Relaxed surfaces of VNbTa6P8 (Cmm2)

Miller indices refer to the conventional cell with roughly a = 6.6 Å, b = 6.6 Å, c = 11.3 Å. A slab's termination, or an adsorbate's site, needn't be the most stable one. Unless it was free, the lattice is the bulk crystal's, which may come from another functional.

A (001) slab (1 Nb, 8 P, 6 Ta and 1 V atoms), relaxed in RPBE with the first 10 atoms held:
16
Lattice="4.7174 0 0 -0.0233 4.7173 0 0 0 24.4435" pbc="T T F"
Nb 2.347 2.359 6.257
V 0 0 6.497
P 2.359 0 7.057
P -0.012 2.359 7.057
Ta 1.174 1.18 9.009
Ta 3.52 3.538 9.009
P 3.533 1.179 9.971
P 1.161 3.538 9.971
Ta 2.359 0 11.891
Ta -0.012 2.359 11.891
P 0 0 12.871
P 2.347 2.359 12.873
Ta 3.533 1.179 14.796
Ta 1.161 3.539 14.796
P 1.174 1.179 15.778
P 3.52 3.538 15.778

A (001) slab with N added as an adsorbate (1 N, 2 Nb, 16 P, 12 Ta and 2 V atoms), relaxed in RPBE with the first 20 atoms held:
33
Lattice="4.6941 4.7173 0 -4.7406 4.7173 0 0 0 24.4435" pbc="T T F"
P 1.173 1.179 6.179
P -1.197 3.538 6.179
P 3.521 3.538 6.179
P 1.15 5.896 6.179
Ta -1.185 1.179 7.16
Ta -3.556 3.538 7.16
Ta 1.162 3.538 7.16
Ta -1.208 5.896 7.16
P 0 0 9.087
P -2.37 2.359 9.089
P 2.347 2.359 9.089
P -0.023 4.717 9.087
Ta -0.012 2.359 10.053
Ta -2.382 4.717 10.053
Ta 2.335 4.717 10.053
Ta -0.035 7.076 10.053
P -1.185 1.179 11.972
P -3.556 3.538 11.972
P 1.161 3.538 11.972
P -1.208 5.896 11.972
Ta 1.171 1.177 12.885
Ta -1.194 3.541 12.922
Ta 3.526 3.543 13.013
Ta 1.149 5.896 12.992
P 0.029 2.29 14.764
P -2.451 4.758 14.765
P 2.296 4.743 15.013
P -0.009 7.037 15.013
V 4.678 4.701 15.433
Nb 2.326 2.338 15.662
V -0.16 4.579 15.685
Nb -2.204 2.525 15.833
N -1.043 3.69 16.946

A (001) slab with N added as an adsorbate (1 N, 2 Nb, 16 P, 12 Ta and 2 V atoms), relaxed in RPBE with the first 20 atoms held:
33
Lattice="4.6941 4.7173 0 -4.7406 4.7173 0 0 0 24.4435" pbc="T T F"
P 1.173 1.179 6.179
P -1.197 3.538 6.179
P 3.521 3.538 6.179
P 1.15 5.896 6.179
Ta -1.185 1.179 7.16
Ta -3.556 3.538 7.16
Ta 1.162 3.538 7.16
Ta -1.208 5.896 7.16
P 0 0 9.087
P -2.37 2.359 9.089
P 2.347 2.359 9.089
P -0.023 4.717 9.087
Ta -0.012 2.359 10.053
Ta -2.382 4.717 10.053
Ta 2.335 4.717 10.053
Ta -0.035 7.076 10.053
P -1.185 1.179 11.972
P -3.556 3.538 11.972
P 1.161 3.538 11.972
P -1.208 5.896 11.972
Ta -1.234 3.574 12.889
Ta -3.529 5.861 12.889
Ta 1.143 5.902 13.013
Ta -1.212 8.25 13.013
P -0.009 2.359 14.536
P -2.38 4.717 14.897
P 2.337 4.718 14.929
P -0.033 7.077 15.073
V -0.012 0.237 15.578
V -0.007 4.48 15.578
Nb -2.158 2.354 15.698
Nb 2.141 2.364 15.698
N -0.008 2.362 16.397
